Relaxed structures: GaAs0.25P0.75/AlAs0.6875P0.3125 on GaAs(110)

Each layer is strained to the substrate's lattice, and an alloy is one quasirandom cell.

A superlattice of the two layers (Al32As30Ga32P34), relaxed in r2SCAN:
128
Lattice="7.9917 0 0 0 11.302 0 0 0 31.0781" pbc="T T T"
As 2.005 4.261 0.941
P 5.986 4.26 0.94
Ga 4.045 5.68 0.918
As 2.007 9.886 0.925
P 5.981 9.882 0.947
Ga 7.944 11.27 0.907
Ga 7.942 5.646 0.992
Ga 4.04 11.291 1.018
Ga 1.995 8.375 2.849
P 4.021 1.437 2.902
As 7.969 1.44 2.862
Ga 2.047 2.811 2.912
Ga 5.947 2.871 2.872
P 4.016 7.052 2.863
P 7.97 7.054 2.896
Ga 5.995 8.456 2.872
Ga 4.049 0.006 4.798
P 2.004 4.249 4.798
P 5.987 4.258 4.794
Ga 4.003 5.626 4.785
Ga 7.984 5.618 4.795
As 2.004 9.883 4.775
P 5.985 9.882 4.787
Ga 7.936 11.271 4.816
P 4.017 1.429 6.702
P 7.968 1.425 6.691
Ga 1.999 2.771 6.668
Ga 5.991 2.825 6.694
P 4.015 7.059 6.687
P 7.971 7.057 6.699
Ga 2.003 8.376 6.693
Ga 5.987 8.455 6.691
Ga 4.043 0.013 8.617
As 2.004 4.259 8.615
P 5.986 4.257 8.603
Ga 4.047 5.667 8.608
Ga 7.939 5.657 8.62
As 2.005 9.885 8.61
P 5.985 9.88 8.612
Ga 7.942 11.277 8.577
P 4.022 1.43 10.536
As 7.97 1.432 10.544
Ga 5.95 2.864 10.528
P 4.017 7.056 10.542
P 7.971 7.057 10.539
Ga 1.998 8.381 10.536
Ga 5.994 8.464 10.545
Ga 2.046 2.805 10.58
Ga 4.047 0.003 12.441
P 5.987 4.259 12.445
Ga 7.985 5.621 12.442
P 2.007 4.253 12.461
Ga 4.004 5.632 12.461
As 2.007 9.883 12.463
P 5.986 9.88 12.466
Ga 7.941 11.265 12.497
P 4.012 1.426 14.338
Ga 2.001 2.774 14.327
Ga 5.992 2.796 14.319
P 7.979 7.067 14.345
P 7.977 1.425 14.367
P 4.01 7.066 14.37
Ga 2.001 8.387 14.389
Ga 5.992 8.454 14.374
Al 4.042 11.292 16.234
As 1.998 4.25 16.295
As 5.995 4.249 16.299
Al 4 5.683 16.29
Al 7.989 5.684 16.264
As 1.997 9.91 16.31
P 5.995 9.903 16.288
Al 7.947 11.299 16.267
As 4.002 1.38 18.253
As 7.987 1.381 18.297
Al 2 2.809 18.272
Al 5.992 2.813 18.281
As 4.004 7.119 18.293
As 7.984 7.12 18.256
Al 1.997 8.536 18.333
Al 5.995 8.57 18.278
Al 7.986 5.668 20.228
Al 3.999 11.232 20.235
As 2.001 4.251 20.254
As 5.992 4.252 20.255
Al 4.003 5.694 20.296
P 1.998 9.906 20.273
P 5.995 9.904 20.261
Al 7.989 11.255 20.301
As 4.003 1.395 22.196
P 7.984 1.39 22.207
Al 1.954 2.771 22.208
Al 6.037 2.781 22.207
P 4.005 7.112 22.209
As 7.984 7.113 22.197
Al 2.04 8.479 22.176
Al 5.953 8.515 22.208
Al 3.997 5.701 24.133
Al 7.949 11.292 24.132
As 2.001 4.252 24.162
As 5.992 4.251 24.171
Al 0 5.674 24.176
As 1.996 9.905 24.165
P 5.995 9.9 24.162
Al 4.039 11.268 24.175
Al 2.002 2.815 26.144
Al 5.997 8.56 26.146
As 4.002 1.389 26.162
As 7.986 1.39 26.151
Al 5.99 2.822 26.164
As 4.004 7.112 26.154
As 7.984 7.114 26.157
Al 1.995 8.527 26.186
As 2 4.247 28.129
As 5.992 4.248 28.148
Al 7.985 5.663 28.126
P 1.996 9.907 28.124
P 5.995 9.905 28.121
Al 4.001 11.233 28.131
Al 4.004 5.688 28.161
Al 7.985 11.264 28.157
Al 2.047 8.468 30.021
As 4.01 1.4 30.097
P 7.974 1.392 30.07
Al 1.952 2.764 30.084
Al 6.037 2.809 30.126
P 4.013 7.103 30.067
As 7.977 7.108 30.093
Al 5.947 8.516 30.065
